Relaxed crystal structures

CuAlO2 (R-3m), relaxed in PBEsol:
{"group": "R-3m", "cell": {"a": 2.85, "c": 16.902}, "sites": [["Cu", "3a", 0, 0, 0], ["Al", "3b", 0, 0, 0.5], ["O", "6c", 0, 0, 0.1095]]}

LaCuOI2 (P21/m), relaxed in r2SCAN:
{"group": "P2_1/m", "cell": {"a": 4.168, "b": 4.157, "c": 16.128, "beta": 90.65}, "sites": [["La", "2e", 0.2532, 0.25, 0.0736], ["Cu", "2e", 0.8097, 0.25, 0.5017], ["O", "2e", 0.75, 0.25, 0], ["I", "2e", 0.2416, 0.25, 0.8085], ["I", "2e", 0.2869, 0.25, 0.3987]]}

YCuOBr2 (Cmme), relaxed in r2SCAN:
{"group": "Cmme", "cell": {"a": 5.447, "b": 5.444, "c": 15.48}, "sites": [["Y", "4g", 0, 0.25, 0.0724], ["Cu", "4d", 0, 0, 0.5], ["O", "4a", 0.25, 0, 0], ["Br", "4g", 0, 0.25, 0.8203], ["Br", "4g", 0, 0.25, 0.3815]]}

YCuOBr2 (P4/nmm), relaxed in r2SCAN:
{"group": "P4/nmm", "origin": 2, "cell": {"a": 3.84, "c": 14.875}, "sites": [["Y", "2c", 0.25, 0.25, 0.4244], ["Cu", "2a", 0.75, 0.25, 0], ["O", "2b", 0.75, 0.25, 0.5], ["Br", "2c", 0.25, 0.25, 0.1078], ["Br", "2c", 0.25, 0.25, 0.6873]]}

Cu2B2O3I2 (P321), relaxed in r2SCAN:
{"group": "P321", "cell": {"a": 4.302, "c": 11.05}, "sites": [["B", "2d", "1/3", "2/3", 0.0001], ["O", "3e", 0.3709, 0, 0], ["I", "2d", "1/3", "2/3", 0.3338], ["Cu", "2d", "1/3", "2/3", 0.5684]]}

Cu2B2O3I2 (C2), relaxed in r2SCAN:
{"group": "C2", "cell": {"a": 7.504, "b": 4.292, "c": 10.585, "beta": 95.7}, "sites": [["Cu", "4c", 0.2729, 0, 0.4313], ["B", "4c", 0.1663, -0.0339, 1], ["O", "2a", 0, 0.093, 0], ["O", "4c", 0.1858, 0.6521, -0.0095], ["I", "4c", 0.3953, 0.0001, 0.6714]]}

Rb3Y4Cu6O4I13 (Pmma), relaxed in r2SCAN:
{"group": "Pmma", "cell": {"a": 5.517, "b": 11.112, "c": 30.193}, "sites": [["Cu", "4h", 0, 0.1638, 0.5], ["Cu", "8l", 0.008, 0.3442, 0.7304], ["Rb", "2f", 0.25, 0.5, 0.5928], ["Rb", "2e", 0.25, 0, 0.7739], ["Rb", "2e", 0.25, 0, 0.3664], ["I", "2e", 0.25, 0, 0.5489], ["I", "4k", 0.25, 0.2869, 0.4429], ["I", "2f", 0.25, 0.5, 0.7806], ["I", "4k", 0.25, 0.214, 0.2156], ["I", "2f", 0.25, 0.5, 0.3212], ["I", "4k", 0.25, 0.2117, 0.6729], ["I", "2e", 0.25, 0, 0.0995], ["I", "2f", 0.25, 0.5, 0.0996], ["I", "4k", 0.25, 0.2488, 0.9002], ["Y", "2e", 0.25, 0, 0.9641], ["Y", "2f", 0.25, 0.5, 0.9638], ["Y", "4k", 0.25, 0.2505, 0.0363], ["O", "4g", 0, 0.1251, 0], ["O", "4g", 0, 0.375, 0]]}

Cs3Y4Cu6O4I13 (Pmma), relaxed in PBEsol:
{"group": "Pmma", "cell": {"a": 5.486, "b": 11.043, "c": 29.589}, "sites": [["Cu", "4h", 0, 0.1596, 0.5], ["Cu", "8l", 0.0049, 0.3493, 0.7333], ["Cs", "2f", 0.25, 0.5, 0.5907], ["Cs", "2e", 0.25, 0, 0.7817], ["Cs", "2e", 0.25, 0, 0.3609], ["I", "2e", 0.25, 0, 0.5495], ["I", "4k", 0.25, 0.2816, 0.4423], ["I", "2f", 0.25, 0.5, 0.7849], ["I", "4k", 0.25, 0.2237, 0.2107], ["I", "2f", 0.25, 0.5, 0.3192], ["I", "4k", 0.25, 0.2182, 0.676], ["I", "2e", 0.25, 0, 0.1003], ["I", "2f", 0.25, 0.5, 0.1002], ["I", "4k", 0.25, 0.2485, 0.8996], ["Y", "2e", 0.25, 0, 0.9636], ["Y", "2f", 0.25, 0.5, 0.9633], ["Y", "4k", 0.25, 0.2506, 0.0368], ["O", "4g", 0, 0.1251, 0], ["O", "4g", 0, 0.375, 0]]}

CsYCu2OI4 (Pmma), relaxed in PBEsol:
{"group": "Pmma", "cell": {"a": 5.488, "b": 11.022, "c": 36.433}, "sites": [["Cu", "8l", 0.0068, 0.3472, 0.7832], ["Cu", "8l", -0.0107, 0.1528, 0.5879], ["Cs", "2e", 0.25, 0, 0.8217], ["Cs", "2e", 0.25, 0, 0.2982], ["Cs", "2f", 0.25, 0.5, 0.6702], ["Cs", "2f", 0.25, 0.5, 0.4446], ["I", "4k", 0.25, 0.2237, 0.1712], ["I", "2f", 0.25, 0.5, 0.8247], ["I", "2f", 0.25, 0.5, 0.2589], ["I", "4k", 0.25, 0.2161, 0.7363], ["I", "4k", 0.25, 0.2808, 0.3637], ["I", "2e", 0.25, 0, 0.6296], ["I", "2e", 0.25, 0, 0.454], ["I", "4k", 0.25, 0.2799, 0.5434], ["I", "2e", 0.25, 0, 0.0815], ["I", "2f", 0.25, 0.5, 0.0814], ["I", "4k", 0.25, 0.2486, 0.9184], ["Y", "2e", 0.25, 0, 0.9704], ["Y", "2f", 0.25, 0.5, 0.9702], ["Y", "4k", 0.25, 0.2506, 0.0299], ["O", "4g", 0, 0.1251, 0], ["O", "4g", 0, 0.375, 0]]}

CsLaCu2OI4 (P2/m), relaxed in PBEsol:
{"group": "P2/m", "cell": {"a": 11.411, "b": 5.696, "c": 35.165, "beta": 90.4}, "sites": [["Cu", "4o", 0.4812, 0.2705, 0.2216], ["Cu", "4o", 0.7793, 0.2708, 0.2214], ["Cu", "4o", 0.2782, 0.2317, 0.4115], ["Cu", "4o", 0.9826, 0.234, 0.4111], ["Cs", "2n", 0.1289, 0.5, 0.182], ["Cs", "2m", 0.1338, 0, 0.2979], ["Cs", "2n", 0.6327, 0.5, 0.3355], ["Cs", "2m", 0.6484, 0, 0.455], ["I", "2m", 0.3528, 0, 0.1794], ["I", "2m", 0.9047, 0, 0.1789], ["I", "2n", 0.6289, 0.5, 0.1784], ["I", "2m", 0.6314, 0, 0.2626], ["I", "2n", 0.3543, 0.5, 0.27], ["I", "2n", 0.909, 0.5, 0.2696], ["I", "2m", 0.411, 0, 0.365], ["I", "2m", 0.8558, 0, 0.363], ["I", "2n", 0.1316, 0.5, 0.3696], ["I", "2m", 0.1314, 0, 0.4545], ["I", "2n", 0.4066, 0.5, 0.4546], ["I", "2n", 0.8605, 0.5, 0.4547], ["I", "2m", 0.1273, 0, 0.0887], ["I", "2m", 0.6265, 0, 0.0885], ["I", "2n", 0.3747, 0.5, 0.0888], ["I", "2n", 0.8792, 0.5, 0.0889], ["La", "2n", 0.1261, 0.5, 0.0341], ["La", "2n", 0.6254, 0.5, 0.0351], ["La", "2m", 0.3762, 0, 0.0346], ["La", "2m", 0.8753, 0, 0.035], ["O", "2i", 0, 0.2493, 0], ["O", "2j", 0.5, 0.2508, 0], ["O", "4o", 0.2501, 0.25, -0.0003]]}

CsYCu2OI4 (P2/m), relaxed in r2SCAN:
{"group": "P2/m", "cell": {"a": 11.209, "b": 5.568, "c": 37.451, "beta": 90.54}, "sites": [["Cu", "4o", 0.4799, 0.263, 0.2159], ["Cu", "4o", 0.784, 0.2632, 0.2159], ["Cu", "4o", 0.286, 0.24, 0.4096], ["Cu", "4o", 0.9828, 0.2409, 0.4101], ["Cs", "2n", 0.1305, 0.5, 0.1757], ["Cs", "2m", 0.1349, 0, 0.2969], ["Cs", "2n", 0.6348, 0.5, 0.3294], ["Cs", "2m", 0.6461, 0, 0.4541], ["I", "2m", 0.3549, 0, 0.172], ["I", "2m", 0.9059, 0, 0.172], ["I", "2n", 0.6305, 0.5, 0.1746], ["I", "2m", 0.6332, 0, 0.2573], ["I", "2n", 0.3495, 0.5, 0.2621], ["I", "2n", 0.9172, 0.5, 0.2621], ["I", "2m", 0.4209, 0, 0.3651], ["I", "2m", 0.8515, 0, 0.3642], ["I", "2n", 0.1344, 0.5, 0.3682], ["I", "2m", 0.1374, 0, 0.4512], ["I", "2n", 0.4119, 0.5, 0.4542], ["I", "2n", 0.8647, 0.5, 0.4549], ["I", "2m", 0.1276, 0, 0.0798], ["I", "2m", 0.6273, 0, 0.0797], ["I", "2n", 0.3758, 0.5, 0.0798], ["I", "2n", 0.8792, 0.5, 0.0799], ["Y", "2n", 0.126, 0.5, 0.0284], ["Y", "2n", 0.6258, 0.5, 0.0289], ["Y", "2m", 0.3764, 0, 0.0287], ["Y", "2m", 0.8754, 0, 0.0289], ["O", "2i", 0, 0.2494, 0], ["O", "2j", 0.5, 0.2507, 0], ["O", "4o", 0.25, 0.25, -0.0001]]}

LiCuO (I4/mmm), relaxed in PBEsol:
{"group": "I4/mmm", "cell": {"a": 8.353, "c": 3.836}, "sites": [["Li", "8j", 0.1504, 0.5, 0], ["Cu", "8h", 0.1592, 0.1592, 0], ["O", "8i", 0.3098, 0, 0]]}

CsYCu2OI4 (C2/m), relaxed in r2SCAN:
{"group": "C2/m", "cell": {"a": 75.075, "b": 5.574, "c": 11.194, "beta": 94.16}, "sites": [["Cs", "4i", 0.0877, 0, 0.1677], ["Cs", "4i", 0.1654, 0, 0.7056], ["Cs", "4i", 0.262, 0, 0.2562], ["Cs", "4i", 0.3524, 0, 0.8036], ["Y", "4i", 0.0142, 0, 0.1321], ["Y", "4i", 0.0145, 0, 0.6319], ["Y", "4i", 0.4855, 0, 0.1184], ["Y", "4i", 0.4856, 0, 0.6175], ["Cu", "8j", 0.108, 0.2374, 0.5261], ["Cu", "8j", 0.108, 0.2375, 0.8287], ["Cu", "8j", 0.2036, 0.2543, 0.3837], ["Cu", "8j", 0.204, 0.2596, 0.0679], ["O", "4g", 0, 0.2506, 0], ["O", "4h", 0, 0.2494, 0.5], ["O", "8j", 0, 0.25, 0.75], ["I", "4i", 0.0399, 0, 0.3927], ["I", "4i", 0.04, 0, 0.8962], ["I", "4i", 0.0873, 0, 0.6673], ["I", "4i", 0.131, 0, 0.4053], ["I", "4i", 0.1311, 0, 0.9719], ["I", "4i", 0.1839, 0, 0.2146], ["I", "4i", 0.2263, 0, 0.5169], ["I", "4i", 0.2267, 0, 0.9602], ["I", "4i", 0.276, 0, 0.7627], ["I", "4i", 0.3188, 0, 0.0705], ["I", "4i", 0.3193, 0, 0.5036], ["I", "4i", 0.3712, 0, 0.3124], ["I", "4i", 0.4139, 0, 0.0576], ["I", "4i", 0.4139, 0, 0.6087], ["I", "4i", 0.4602, 0, 0.3558], ["I", "4i", 0.4601, 0, 0.8555]]}

SrCu2O2 (Immm), relaxed in r2SCAN:
{"group": "Immm", "cell": {"a": 4.197, "b": 8.707, "c": 10.889}, "sites": [["Sr", "4i", 0, 0, 0.1639], ["Cu", "8l", 0, 0.3486, 0.1135], ["O", "4g", 0, 0.1938, 0], ["O", "4j", 0.5, 0, 0.2722]]}

SrCu2O2 (C2/m), relaxed in r2SCAN:
{"group": "C2/m", "cell": {"a": 10.982, "b": 8.307, "c": 3.827, "beta": 108.12}, "sites": [["Sr", "4i", 0.1589, 0, 0.8684], ["Cu", "8j", 0.0926, 0.339, 0.2941], ["O", "4g", 0, 0.1784, 0], ["O", "4i", 0.3003, 0, 0.4721]]}
